Relaxed point defects in BaTeSeSr2Be2O3 (R3)

Each is one defect in a periodic cell, named by the atoms that it adds and removes. Nearby atoms may have rearranged, and its site needn't be the most stable one. Unless it was free, the lattice is the bulk crystal's, which may come from another functional.

One interstitial Ba atom (Ba7Be12O18Se6Sr12Te6, charge +2), loosely relaxed in r2SCAN:
61
Lattice="4.8449 -8.3916 0 2.4224 1.3986 11.1073 -9.6897 -8.3916 0" pbc="T T T"
Te -0.089 -11.103 2.026
Te -7.397 -7.06 2.005
Te -2.515 -7.038 2.04
Te 2.443 -6.924 1.991
Te -4.856 -11.178 2.09
Te 0.015 -2.792 2.057
Ba -2.494 -4.202 3.501
Sr -4.859 -13.961 3.983
Sr -7.272 -9.802 4.029
Sr -2.47 -9.77 4.046
Sr 2.511 -9.362 4.064
Sr -5.316 -5.754 4.052
Sr 0.312 -5.753 4.116
O -3.031 -13.987 5.703
O -0.896 -12.42 5.741
Be -4.844 -11.186 5.735
Be 0.003 -11.166 5.735
O 3.937 -7.174 5.743
Be -2.483 -6.951 5.746
Be -2.428 -12.565 5.83
O -3.321 -11.328 5.791
O 1.549 -11.304 5.771
O -5.492 -9.803 5.776
O -0.641 -9.772 5.796
O -3.349 -8.215 5.797
O 1.462 -8.126 5.815
O -0.947 -7.104 5.754
Be -7.329 -7.029 5.804
O -3.126 -5.544 5.788
O -0.924 -4.086 5.79
O 3.957 -4.04 5.777
O 1.501 -2.945 5.777
Be -0.033 -2.817 5.768
O -0.678 -1.416 5.803
O 1.496 0.121 5.827
Be -4.865 -8.414 5.88
Be -0.07 -8.358 5.865
Be 4.829 -8.422 5.885
O -5.807 -7.196 5.864
Be 2.444 -6.947 5.871
O 1.838 -5.562 5.938
Be 2.438 -4.149 5.906
Be -2.449 -4.178 6.212
Sr -2.449 -9.781 7.546
Sr 4.848 -5.563 7.509
Sr 2.436 -1.397 7.537
Sr 2.338 -9.718 7.553
Sr -4.927 -5.619 7.552
Sr 0.001 -5.637 7.582
Se -2.464 -4.176 8.996
Se -2.451 -12.591 9.186
Se -4.875 -8.391 9.209
Se -0.039 -8.376 9.232
Se 4.779 -8.363 9.168
Se 2.41 -4.169 9.206
Ba -0.042 -2.777 10.808
Ba -4.823 -11.152 11.042
Ba 7.218 -6.999 11.003
Ba 2.402 -6.936 11.039
Ba -0.088 -11.193 11.063
Ba -2.507 -7.04 11.058

One interstitial Ba atom (Ba7Be12O18Se6Sr12Te6, charge +1, atomic moments summing to 0.3 μB), loosely relaxed in r2SCAN:
61
Lattice="4.8449 -8.3916 0 2.4224 1.3986 11.1073 -9.6897 -8.3916 0" pbc="T T T"
Te -0.081 -11.078 2.048
Te -7.393 -7.054 2.012
Te 2.463 -6.92 1.984
Te -4.853 -11.183 2.101
Te -2.499 -7.099 2.053
Te 0.033 -2.757 2.074
Ba -2.502 -4.188 3.461
Sr -4.86 -13.965 3.985
Sr -7.267 -9.795 4.037
Sr -2.471 -9.774 4.051
Sr 2.495 -9.381 4.064
Sr 0.296 -5.767 4.095
Sr -5.296 -5.739 4.051
O -3.037 -13.987 5.713
Be -4.848 -11.188 5.746
Be 0.002 -11.168 5.733
O 3.934 -7.177 5.735
Be -2.485 -6.952 5.736
O -0.901 -12.42 5.756
O -3.325 -11.326 5.804
O 1.548 -11.3 5.761
O -5.496 -9.804 5.796
O -0.646 -9.774 5.804
O -3.351 -8.217 5.798
O 1.46 -8.132 5.821
O -0.95 -7.107 5.761
Be -7.331 -7.027 5.807
O -3.132 -5.545 5.757
O -0.925 -4.091 5.774
O 3.954 -4.043 5.775
O 1.5 -2.942 5.777
Be -0.035 -2.82 5.757
O -0.68 -1.419 5.807
O 1.494 0.122 5.824
Be -2.433 -12.565 5.851
Be -4.868 -8.414 5.885
Be -0.071 -8.362 5.869
Be 4.825 -8.423 5.881
O -5.807 -7.194 5.857
Be 2.439 -6.951 5.871
O 1.831 -5.564 5.916
Be 2.433 -4.149 5.903
Be -2.451 -4.179 6.186
Sr 4.84 -5.573 7.521
Sr -2.449 -9.773 7.561
Sr 2.35 -9.723 7.567
Sr -4.921 -5.62 7.554
Sr 0.002 -5.639 7.578
Sr 2.419 -1.392 7.561
Se -2.461 -4.187 8.969
Se -2.449 -12.585 9.174
Se -4.864 -8.375 9.203
Se -0.043 -8.372 9.229
Se 4.775 -8.345 9.159
Se 2.411 -4.169 9.184
Ba -0.029 -2.77 10.823
Ba -4.841 -11.15 11.045
Ba 7.217 -7.027 11.001
Ba 2.405 -6.932 11.04
Ba -0.063 -11.193 11.063
Ba -2.489 -7.02 11.069

One interstitial Sr atom (Ba6Be12O18Se6Sr13Te6, charge +2), loosely relaxed in r2SCAN:
61
Lattice="4.8449 -8.3916 0 2.4224 1.3986 11.1073 -9.6897 -8.3916 0" pbc="T T T"
Te -7.39 -7.061 2.005
Te 2.454 -6.929 1.99
Te -4.844 -11.168 2.085
Te 0.004 -11.168 2.097
Te -2.5 -6.936 2.103
Te -0.078 -2.847 2.115
Sr -2.485 -4.199 3.653
Sr -4.855 -13.961 3.986
Sr -7.282 -9.809 4.024
Sr -2.46 -9.766 4.04
Sr 2.497 -9.382 4.041
Sr -5.294 -5.748 4.041
Sr 0.296 -5.769 4.086
O -3.037 -13.987 5.714
O -0.897 -12.421 5.75
O 1.558 -11.311 5.714
Be -4.846 -11.185 5.731
Be 0.007 -11.172 5.709
O 3.937 -7.176 5.741
Be -2.488 -6.948 5.718
O -3.136 -5.536 5.726
O -0.938 -4.098 5.731
Be -0.042 -2.825 5.734
Be -2.43 -12.565 5.831
O -3.321 -11.324 5.783
O -5.499 -9.804 5.772
O -0.636 -9.776 5.79
O -3.353 -8.214 5.788
O 1.46 -8.128 5.802
O -0.953 -7.108 5.76
Be -7.332 -7.03 5.796
Be 2.443 -6.95 5.85
O 3.956 -4.039 5.773
O 1.492 -2.951 5.774
O -0.681 -1.421 5.79
O 1.494 0.117 5.816
Be -4.871 -8.415 5.867
Be -0.07 -8.359 5.857
Be 4.826 -8.427 5.871
O -5.81 -7.196 5.855
O 1.837 -5.564 5.909
Be 2.435 -4.153 5.887
Be -2.453 -4.183 6.213
Sr -2.446 -9.779 7.542
Sr 2.342 -9.712 7.532
Sr -4.937 -5.628 7.541
Sr 4.842 -5.567 7.515
Sr 2.426 -1.404 7.534
Sr 0.018 -5.634 7.562
Se -2.461 -4.177 8.93
Se -2.449 -12.591 9.201
Se -4.869 -8.39 9.221
Se -0.025 -8.37 9.246
Se 4.77 -8.369 9.178
Se 2.408 -4.183 9.22
Ba -0.039 -2.782 10.854
Ba -4.838 -11.146 11.05
Ba 7.22 -7.018 11.011
Ba -0.075 -11.193 11.067
Ba -2.486 -7.026 11.068
Ba 2.399 -6.954 11.07

One interstitial Be atom (Ba6Be13O18Se6Sr12Te6, charge +2), loosely relaxed in r2SCAN:
61
Lattice="4.8449 -8.3916 0 2.4224 1.3986 11.1073 -9.6897 -8.3916 0" pbc="T T T"
Ba -7.26 -12.579 0.007
Te -7.379 -7.114 1.942
Te -2.257 -7.129 1.966
Te -4.807 -11.151 2.08
Te 2.409 -6.978 2.084
Te -0.023 -2.786 2.079
Te 0.132 -11.648 2.5
Sr -4.852 -6.398 3.64
Sr -4.825 -13.988 3.972
Sr -7.278 -9.829 3.998
Sr -2.391 -9.795 3.958
Sr 2.474 -9.687 3.987
Sr 0.025 -5.516 3.998
Be -4.17 -4.17 5.12
O -3.204 -5.374 5.486
O -3.373 -8.09 5.577
Be -2.485 -6.849 5.6
O -2.997 -13.955 5.745
O -3.237 -11.317 5.722
Be -4.786 -11.196 5.69
O 3.933 -7.14 5.743
Be -7.292 -6.991 5.712
Be 2.41 -6.954 5.69
O 1.805 -5.55 5.735
O 3.994 -4.037 5.725
O 1.515 0.159 5.747
Be -2.361 -12.571 5.761
O -0.763 -12.358 5.761
O 1.452 -11.309 5.778
O -5.421 -9.802 5.8
Be -4.864 -8.392 5.821
Be 4.836 -8.381 5.798
O 1.458 -8.169 5.763
O -5.773 -7.162 5.762
O -0.98 -6.969 5.793
Be 2.46 -4.166 5.79
O 1.553 -2.919 5.769
Be 0.027 -2.763 5.758
O -0.652 -1.388 5.76
Be -0.084 -10.932 5.927
O -0.742 -9.625 5.884
Be -0.077 -8.231 5.867
O -0.857 -4.015 5.859
Be -2.325 -4.11 6.014
Sr -2.565 -9.707 7.532
Sr 2.457 -9.652 7.542
Sr 4.857 -5.582 7.488
Sr 2.437 -1.406 7.517
Sr -5.009 -5.687 7.611
Sr 0.124 -5.566 7.563
Se -2.479 -4.225 8.989
Se -2.418 -12.543 9.179
Se -4.881 -8.378 9.196
Se 0.038 -8.409 9.224
Se 4.845 -8.449 9.207
Se 2.48 -4.226 9.246
Ba -2.403 -7.043 10.973
Ba 0.002 -11.215 11.08
Ba 2.523 -7.037 11.056
Ba 7.181 -7.025 11.057
Ba 0.052 -2.859 11.078

O in place of one Ba atom (Ba5Be12O19Se6Sr12Te6, charge -4), loosely relaxed in r2SCAN:
60
Lattice="4.8449 -8.3916 0 2.4224 1.3986 11.1073 -9.6897 -8.3916 0" pbc="T T T"
Ba -2.453 -12.651 0.024
Ba -4.895 -8.409 0.037
Ba 0.076 -8.374 0.046
Ba 2.425 -4.174 0.049
Ba -2.378 -4.161 0.063
Te -7.235 -6.993 2.025
Te -4.808 -11.21 2.175
Te -0.01 -11.183 2.154
Te -2.419 -6.998 2.165
Te 2.349 -6.959 2.226
Te -0.019 -2.846 2.238
Sr -2.405 -9.797 4.044
Sr 2.422 -9.759 4.045
Sr -4.798 -14.092 4.083
Sr -7.256 -9.754 4.078
Sr -4.941 -5.616 4.108
Sr 0.01 -5.562 4.134
O -2.995 -13.928 5.585
O -5.722 -7.228 5.619
O 1.441 0.166 5.551
O -3.286 -8.273 5.734
Be -2.416 -12.552 5.773
O -0.885 -12.406 5.847
O -3.298 -11.294 5.769
O 1.547 -11.329 5.772
Be -4.842 -11.219 5.805
Be 0.022 -11.19 5.771
O -5.473 -9.82 5.834
O -0.6 -9.776 5.774
Be -4.823 -8.428 5.774
Be 4.81 -8.404 5.796
O 1.525 -8.209 5.849
Be -2.45 -6.986 5.792
O -3.084 -5.602 5.818
O 3.984 -4.088 5.839
Be 0.012 -2.792 5.833
O -0.68 -1.413 5.801
Be 0.004 -8.37 5.888
O -0.909 -7.134 5.886
O 3.928 -7.147 5.875
Be 2.418 -6.951 5.852
O 1.763 -5.563 5.911
Be -2.446 -4.215 5.905
O -0.899 -4.048 5.931
O 1.539 -2.916 5.902
Be -7.284 -7.002 6.045
Be 2.456 -4.166 5.972
Sr -2.39 -9.778 7.542
Sr 2.387 -9.822 7.565
Sr 0.006 -5.572 7.644
O -7.301 -7.01 7.659
Sr -5.265 -5.834 7.707
Sr 5.198 -5.774 7.679
Sr 2.422 -0.991 7.671
Se -2.422 -12.27 9.292
Se 4.547 -8.594 9.306
Se -4.559 -8.534 9.278
Se 0.042 -8.359 9.298
Se -2.432 -4.218 9.302
Se 2.423 -4.197 9.348

O in place of one Ba atom (Ba5Be12O19Se6Sr12Te6, charge -1, atomic moments summing to 0.6 μB), loosely relaxed in r2SCAN:
60
Lattice="4.8449 -8.3916 0 2.4224 1.3986 11.1073 -9.6897 -8.3916 0" pbc="T T T"
Te 2.219 -6.783 1.864
Te 0.051 -11.246 2.036
Te -2.403 -7.045 1.997
Te 0.122 -2.902 2.03
Te -4.841 -11.233 2.064
Te -7.267 -7.035 2.102
O 3.067 -7.3 3.562
Sr -2.418 -9.841 3.91
Sr 2.499 -9.76 3.914
Sr -7.27 -9.801 4.031
Sr -4.816 -5.658 3.964
Sr -0.108 -5.597 4.013
Sr -4.824 -14.062 4.065
Be 2.505 -7.025 5.436
Be 0.039 -11.211 5.608
O -0.599 -9.812 5.627
O -3.298 -8.259 5.608
O 1.54 -8.253 5.649
O 1.816 -5.604 5.562
O -0.853 -12.461 5.669
O -3.284 -11.354 5.654
O 1.57 -11.339 5.683
Be -4.814 -11.217 5.701
O -5.463 -9.82 5.728
Be 0.03 -8.415 5.716
Be -7.232 -7.012 5.73
Be -2.415 -7.014 5.681
O -3.026 -5.605 5.715
Be 0.044 -2.808 5.734
O -0.59 -1.413 5.672
O -3.01 -14.005 5.798
Be -2.387 -12.596 5.779
Be -4.817 -8.423 5.78
O -5.707 -7.166 5.75
O -0.887 -7.173 5.765
Be -2.399 -4.2 5.808
Be 2.464 -4.226 5.772
O -0.862 -4.054 5.787
O 3.994 -4.079 5.798
O 1.568 -2.966 5.834
O 1.566 0.133 5.801
Be 4.874 -8.401 5.872
O 3.983 -7.164 5.953
Sr -2.357 -9.78 7.409
Sr 2.44 -9.747 7.432
Sr -4.871 -5.593 7.515
Sr 0.121 -5.641 7.458
Sr 4.934 -5.652 7.6
Sr 2.489 -1.377 7.551
Se -4.651 -8.398 9.01
Se -2.367 -12.412 9.069
Se 4.765 -8.549 9.163
Se 0.013 -8.428 9.173
Se -2.389 -4.231 9.16
Se 2.519 -4.272 9.279
Ba -4.709 -10.991 10.862
Ba -0.031 -11.306 11.035
Ba 2.386 -7.171 10.953
Ba -2.487 -7.007 11.027
Ba 0.045 -2.813 11.003

O in place of one Sr atom (Ba6Be12O19Se6Sr11Te6, charge -2), relaxed in r2SCAN:
60
Lattice="4.8449 -8.3916 0 2.4224 1.3986 11.1073 -9.6897 -8.3916 0" pbc="T T T"
Ba -2.459 -12.603 0.022
Ba -4.885 -8.365 0.033
Ba 2.211 -4.04 0.03
Ba 4.746 -8.476 0.062
Ba -0.031 -8.386 0.075
Ba -2.329 -4.065 0.073
O -0.006 -2.74 0.479
Te 2.317 -6.834 2.043
Te -0.07 -11.207 2.054
Te -7.333 -6.998 2.12
Te -2.448 -6.972 2.12
Te -4.895 -11.178 2.163
Te -0.273 -2.619 2.482
Sr -0.04 -5.597 4.048
Sr -4.869 -5.547 3.964
Sr -4.967 -14.062 4.051
Sr -2.337 -9.802 4.062
Sr -7.235 -9.729 4.055
O -0.968 -12.395 5.644
O -0.941 -7.172 5.722
Be -2.463 -7.007 5.67
Be -7.286 -6.933 5.723
O -3.059 -5.601 5.681
O 1.802 -5.578 5.699
O 1.528 -2.95 5.684
O -3.115 -13.945 5.764
Be -2.483 -12.547 5.787
O -3.355 -11.281 5.807
Be -0.017 -11.183 5.845
Be -4.883 -11.148 5.767
O -3.36 -8.249 5.759
O -5.756 -7.081 5.76
Be 2.423 -4.185 5.774
O -0.902 -4.048 5.848
O 3.95 -4.03 5.775
O 1.511 0.21 5.754
O -5.545 -9.759 5.87
O -0.642 -9.783 5.89
Be -4.891 -8.356 5.874
O 3.922 -7.161 5.869
Be 2.397 -6.999 5.878
Be -2.44 -4.196 5.925
Be -0.002 -2.807 5.901
Be -0.008 -8.388 5.96
Be 4.829 -8.394 5.969
O 1.395 -11.507 6.272
O 1.423 -8.062 6.319
O -0.443 -1.421 6.315
Sr 0.054 -5.747 7.524
Sr -4.797 -5.426 7.464
Sr 2.217 -1.384 7.52
Sr 2.392 -9.807 7.627
Sr -2.491 -9.75 7.576
Sr 4.829 -5.543 7.563
Se -2.458 -12.547 9.226
Se -4.868 -8.26 9.18
Se 2.357 -4.216 9.173
Se 4.763 -8.247 9.327
Se -0.137 -8.415 9.392
Se -2.346 -4.255 9.371

O in place of one Sr atom (Ba6Be12O19Se6Sr11Te6, charge -4), loosely relaxed in r2SCAN:
60
Lattice="4.8449 -8.3916 0 2.4224 1.3986 11.1073 -9.6897 -8.3916 0" pbc="T T T"
Ba -9.556 -8.343 0.013
Ba -4.874 -8.423 0.071
Te 2.472 -7.028 1.981
Te -0.02 -2.9 1.963
Te -4.898 -11.225 2.111
Te -2.43 -6.959 2.075
Te -7.219 -6.927 2.173
Te -0.139 -11.166 2.375
Sr -4.848 -13.978 3.979
Sr -7.439 -9.813 4.01
Sr 2.422 -9.85 4.012
Sr -2.485 -9.728 4.015
Sr 0.065 -5.738 3.987
Sr -4.778 -5.493 4.093
O 1.432 -8.126 5.333
O -0.427 -1.4 5.31
O 1.48 -11.454 5.498
Be 2.415 -7.019 5.625
Be 0.013 -2.817 5.617
O -3.066 -13.959 5.732
O -3.337 -11.315 5.746
Be -4.863 -11.172 5.672
Be 0.003 -11.184 5.684
O -5.514 -9.775 5.692
Be 0 -8.406 5.73
Be 4.861 -8.401 5.697
O 3.949 -7.161 5.694
Be -7.257 -6.959 5.714
O -0.877 -4.069 5.666
O 3.962 -4.044 5.734
Be -2.434 -12.561 5.847
O -0.657 -9.792 5.771
Be -4.871 -8.381 5.808
O -3.344 -8.247 5.811
O -0.926 -7.16 5.763
O -5.733 -7.112 5.799
Be -2.438 -7.005 5.783
O -3.049 -5.615 5.846
O 1.815 -5.603 5.783
Be -2.416 -4.194 5.77
O 1.541 -2.975 5.822
O 1.554 0.19 5.764
O -0.916 -12.424 5.91
Be 2.438 -4.211 5.869
Sr -2.385 -9.803 7.528
Sr -0.051 -5.582 7.511
Sr 4.849 -5.631 7.485
Sr 2.444 -1.382 7.525
Sr -4.835 -5.609 7.576
Se 2.455 -4.205 9.113
Se -2.421 -12.566 9.197
Se -4.838 -8.469 9.227
Se -0.346 -8.177 9.155
Se 5.292 -8.156 9.163
Se -2.465 -4.599 9.193
O 2.486 -9.748 10.324
Ba 0.433 -10.918 10.788
Ba 2.439 -7.412 10.802
Ba -0.372 -2.581 10.821
Ba 4.823 -2.867 11.031

O in place of one Sr atom (Ba6Be12O19Se6Sr11Te6, charge -3, atomic moments summing to 0.7 μB), loosely relaxed in r2SCAN:
60
Lattice="4.8449 -8.3916 0 2.4224 1.3986 11.1073 -9.6897 -8.3916 0" pbc="T T T"
Ba -2.492 -12.625 0.044
Ba -4.893 -8.354 0.049
Ba 2.132 -3.982 0.002
Ba -0.092 -0.213 0.036
Ba -0.04 -8.381 0.08
Ba -2.231 -4.012 0.054
Te -0.072 -11.228 2.049
Te 2.326 -6.835 2.02
Te -2.455 -6.968 2.126
Te -4.899 -11.156 2.185
Te -7.363 -7.01 2.153
Te -0.143 -2.642 2.485
Sr -5.005 -14.044 4.044
Sr -2.332 -9.806 4.049
Sr -4.883 -5.568 3.955
Sr -0.039 -5.543 4.038
Sr -7.276 -9.744 4.156
O -0.97 -12.391 5.621
Be -2.462 -7.008 5.643
O -3.116 -13.946 5.745
O -3.36 -8.25 5.729
O -0.941 -7.175 5.705
O -3.057 -5.601 5.659
O 1.81 -5.572 5.673
Be -2.485 -12.547 5.774
O -3.355 -11.279 5.798
Be -0.013 -11.188 5.84
Be -4.884 -11.142 5.799
O -5.757 -7.081 5.766
Be -7.289 -6.937 5.759
Be 2.421 -4.179 5.832
O 3.951 -4.025 5.797
O 1.529 -2.943 5.817
O -5.541 -9.757 5.946
O -0.62 -9.78 5.873
Be -4.89 -8.353 5.899
O 3.923 -7.159 5.858
Be 2.399 -6.991 5.884
Be -2.434 -4.206 5.945
O -0.902 -4.065 5.919
Be -0.016 -2.8 5.926
O 1.513 0.207 5.873
Be -0.003 -8.378 5.953
Be 4.82 -8.4 6.02
O 1.381 -11.532 6.311
O -0.49 -1.42 6.327
O 1.416 -8.034 6.364
Sr 0.069 -5.759 7.523
Sr -4.777 -5.401 7.467
Sr -2.481 -9.739 7.559
Sr 4.844 -5.56 7.575
Sr 2.378 -9.81 7.652
Sr 2.24 -1.386 7.671
Se -4.755 -8.182 9.122
Se 2.371 -4.337 9.133
Se -2.433 -12.53 9.175
Se 4.669 -8.188 9.287
Se -0.16 -8.438 9.407
Se -2.367 -4.251 9.388
O 2.388 -1.356 10.948

O in place of one Be atom (Ba6Be11O19Se6Sr12Te6, charge -2), loosely relaxed in r2SCAN:
60
Lattice="4.8449 -8.3916 0 2.4224 1.3986 11.1073 -9.6897 -8.3916 0" pbc="T T T"
Ba -9.415 -8.26 0.057
Ba -2.437 -4.479 0.095
Te -6.964 -6.863 1.929
Te -4.765 -11.362 1.967
Te 2.525 -6.985 2.039
Te -0.045 -2.814 1.969
Te 0.03 -11.164 2.118
Te -2.324 -7.159 2.188
Sr -7.168 -9.869 3.815
Sr 0.116 -5.675 3.987
Sr -4.698 -5.501 3.977
Sr -4.677 -14.373 4.143
Sr -2.533 -9.907 4.095
Sr 2.534 -9.735 4.064
O -8.023 -7.943 4.809
O -5.241 -9.778 5.229
Be -7.106 -6.935 5.431
Be -4.834 -11.192 5.613
Be -4.764 -8.403 5.638
O -5.605 -7.118 5.636
O -0.884 -4.22 5.646
O 3.935 -4.015 5.649
O 1.47 -2.905 5.558
O 1.525 -11.394 5.696
Be 0.009 -11.208 5.708
O 1.526 -8.192 5.731
Be 2.404 -4.112 5.723
Be -0.06 -2.928 5.661
O -0.896 -12.447 5.759
O -0.612 -9.805 5.808
Be 0.006 -8.394 5.801
O -3.238 -8.268 5.849
O -0.864 -7.141 5.776
Be -2.385 -7.009 5.763
Be 2.46 -6.938 5.817
O -3.061 -5.633 5.811
O 1.782 -5.538 5.813
Be -2.408 -4.241 5.788
O -3.329 -11.407 5.941
O -0.832 -1.663 5.918
O -2.966 -14.062 6.018
Be -2.409 -12.634 5.977
O 3.944 -7.058 5.965
Sr 0.763 -0.316 6.799
Sr 2.311 -9.728 7.528
Sr -4.87 -5.682 7.489
Sr 0.023 -5.594 7.511
Sr 4.655 -5.417 7.537
Sr -2.407 -9.779 7.585
O 3.89 -7.872 8.661
Se -2.384 -12.579 9.247
Se 0.006 -8.38 9.218
Se -2.38 -4.182 9.165
Se -4.689 -8.319 9.284
Se 2.344 -4.295 9.345
Se 5.156 -8.582 9.829
Ba -4.885 -11.167 10.996
Ba 0.081 -11.159 11.039
Ba 2.569 -7.08 10.991
Ba -2.312 -7.065 11.094

O in place of one Be atom (Ba6Be11O19Se6Sr12Te6, charge -4), relaxed in r2SCAN:
60
Lattice="4.8449 -8.3916 0 2.4224 1.3986 11.1073 -9.6897 -8.3916 0" pbc="T T T"
Ba -2.412 -12.444 0.021
Ba -4.844 -8.353 0.016
Ba 0.006 -8.309 0.045
Ba 0.022 -0.025 0.63
Te 2.265 -6.797 2.006
Te -6.955 -6.719 2.049
Te -0.085 -3.226 1.965
Te -4.903 -11.131 2.064
Te 0.065 -11.064 2.163
Te -2.457 -7.034 2.15
O 0.016 -0.187 3.124
Sr -7.614 -9.658 3.818
Sr 0.022 -5.728 4.028
Sr -2.497 -9.856 4.064
Sr 2.934 -9.634 4.069
Sr -4.754 -5.497 4.1
Sr 4.972 -6.559 4.369
O -7.989 -8.068 5.539
O 1.57 -3.067 5.48
O 1.442 -8.233 5.605
Be 2.472 -4.271 5.729
O -0.895 -4.198 5.681
Be 0.051 -2.993 5.714
O -0.881 -12.376 5.802
O 1.574 -11.304 5.791
Be -4.917 -11.228 5.784
Be 0.055 -11.138 5.759
O -5.535 -9.807 5.822
O -0.692 -9.798 5.82
Be -0.05 -8.42 5.787
O -3.329 -8.283 5.781
Be -2.472 -7.007 5.805
Be -7.105 -6.92 5.816
O 1.683 -5.599 5.805
Be -2.421 -12.542 5.931
O -3.347 -11.318 5.86
Be -4.878 -8.423 5.86
O -0.952 -7.175 5.852
O -5.59 -7.055 5.86
Be 2.295 -6.981 5.909
O -3.075 -5.595 5.914
Be -2.418 -4.18 5.864
O 3.984 -4.152 5.859
O -2.95 -13.959 6.062
O -0.443 -1.669 6.139
O 3.671 -7.221 6.398
Sr 1.884 -1.292 7.202
Sr 2.681 -9.409 7.464
Sr -0.066 -5.581 7.534
Sr -2.455 -9.757 7.557
Sr -4.907 -5.523 7.621
Sr 4.829 -5.625 7.653
Se 0.017 -8.287 9.235
Se 2.3 -4.166 9.199
Se -2.434 -4.135 9.217
Se -2.366 -12.455 9.336
Se -4.8 -8.277 9.292
Se 4.913 -8.317 9.558
Ba -4.869 -11.127 11.011
Ba -0.076 -2.795 11.089

O in place of one Be atom (Ba6Be11O19Se6Sr12Te6, charge -3, atomic moments summing to 0.7 μB), loosely relaxed in r2SCAN:
60
Lattice="4.8449 -8.3916 0 2.4224 1.3986 11.1073 -9.6897 -8.3916 0" pbc="T T T"
Ba -2.378 -12.432 0.012
Ba -4.804 -8.317 0.001
Ba 0.014 -8.281 0.07
Ba 0.054 -0.003 0.412
Te -4.839 -11.119 2.037
Te -0.009 -3.048 2.031
Te 2.37 -6.781 2.079
Te -7.029 -6.75 2.058
Te 0.066 -11.063 2.187
Te -2.433 -6.975 2.177
O 0.017 -0.613 2.95
Sr -7.416 -9.736 3.825
Sr -2.493 -9.845 4.076
Sr 2.786 -9.717 4.134
Sr 0.032 -5.721 4.067
Sr -4.777 -5.501 4.106
Sr 4.958 -6.687 4.366
O -7.981 -8.1 5.427
O 1.545 -3.058 5.479
O 1.44 -8.225 5.642
Be 2.452 -4.258 5.742
O -0.916 -4.181 5.666
Be 0.024 -2.968 5.7
O -0.909 -12.389 5.81
O 1.546 -11.316 5.776
Be -4.921 -11.221 5.781
Be 0.025 -11.15 5.768
O -5.544 -9.8 5.776
O -0.695 -9.796 5.83
Be -0.056 -8.413 5.82
O -3.335 -8.278 5.794
Be -2.476 -7.004 5.82
Be -7.122 -6.931 5.767
Be -2.452 -12.561 5.909
O -3.36 -11.32 5.872
Be -4.881 -8.418 5.861
O -0.955 -7.166 5.872
O -5.612 -7.06 5.873
Be 2.295 -6.97 5.938
O -3.086 -5.595 5.922
O 1.674 -5.588 5.855
Be -2.435 -4.184 5.862
O 3.96 -4.127 5.858
O -3.002 -13.984 5.987
O -0.486 -1.649 6.134
O 3.689 -7.212 6.386
Sr 1.832 -1.265 7.172
Sr 2.677 -9.393 7.515
Sr -2.445 -9.757 7.569
Sr -0.081 -5.551 7.564
Sr 4.806 -5.573 7.637
Sr -4.894 -5.525 7.623
Se -2.42 -4.082 9.236
Se -2.361 -12.486 9.339
Se -4.785 -8.261 9.308
Se 0.043 -8.27 9.262
Se 2.325 -4.126 9.263
Se 4.927 -8.28 9.556
Ba -4.822 -11.099 11.017
Ba -0.06 -2.767 11.102

Se in place of one Ba atom (Ba5Be12O18Se7Sr12Te6, charge +2), loosely relaxed in r2SCAN:
60
Lattice="4.8449 -8.3916 0 2.4224 1.3986 11.1073 -9.6897 -8.3916 0" pbc="T T T"
Se 4.876 -8.338 0.558
Te -7.656 -7.184 1.811
Te 2.816 -7.208 1.781
Te 0.009 -2.341 1.759
Te -0.04 -11.254 2.082
Te -4.905 -11.182 2.096
Te -2.343 -6.931 2.083
Sr -2.431 -9.801 4.016
Sr 2.369 -9.844 4.04
Sr -4.861 -13.905 4.113
Sr -7.222 -9.786 4.124
Sr -4.73 -5.544 4.104
Sr -0.065 -5.648 4.159
O -3.044 -13.994 5.749
O 1.517 -8.224 5.672
O -5.74 -7.157 5.668
Be -7.266 -7.001 5.729
Be 2.43 -6.989 5.726
O 1.789 -5.591 5.712
O -0.896 -4.039 5.745
O -0.649 -1.398 5.716
Be -2.413 -12.591 5.836
O -0.884 -12.452 5.819
O -3.315 -11.351 5.761
O 1.523 -11.351 5.774
Be -4.841 -11.194 5.803
Be -0.008 -11.196 5.763
O -5.479 -9.798 5.842
O -0.629 -9.794 5.769
Be -4.841 -8.401 5.827
Be -0.006 -8.398 5.831
Be 4.837 -8.391 5.823
O -3.315 -8.248 5.766
O -0.896 -7.14 5.839
O 3.949 -7.135 5.769
Be -2.429 -7.007 5.805
O 1.521 -2.946 5.776
Be -0.001 -2.782 5.751
O 1.526 0.151 5.795
O -3.047 -5.603 5.855
Be -2.428 -4.198 5.891
Be 2.426 -4.19 5.868
O 3.953 -4.049 5.862
Sr -2.424 -9.804 7.509
Sr 2.407 -9.771 7.509
Sr 4.901 -5.652 7.601
Sr -4.91 -5.636 7.607
Sr 0.01 -5.572 7.576
Sr 2.416 -1.359 7.61
Se -2.417 -12.57 9.239
Se -4.802 -8.386 9.221
Se 0 -8.375 9.197
Se 4.769 -8.449 9.194
Se -2.455 -4.202 9.215
Se 2.425 -4.216 9.256
Ba -4.765 -11.138 10.917
Ba -0.05 -11.135 11.007
Ba 2.424 -7.069 11.002
Ba -2.406 -7.03 11.013
Ba -0.075 -2.784 10.984
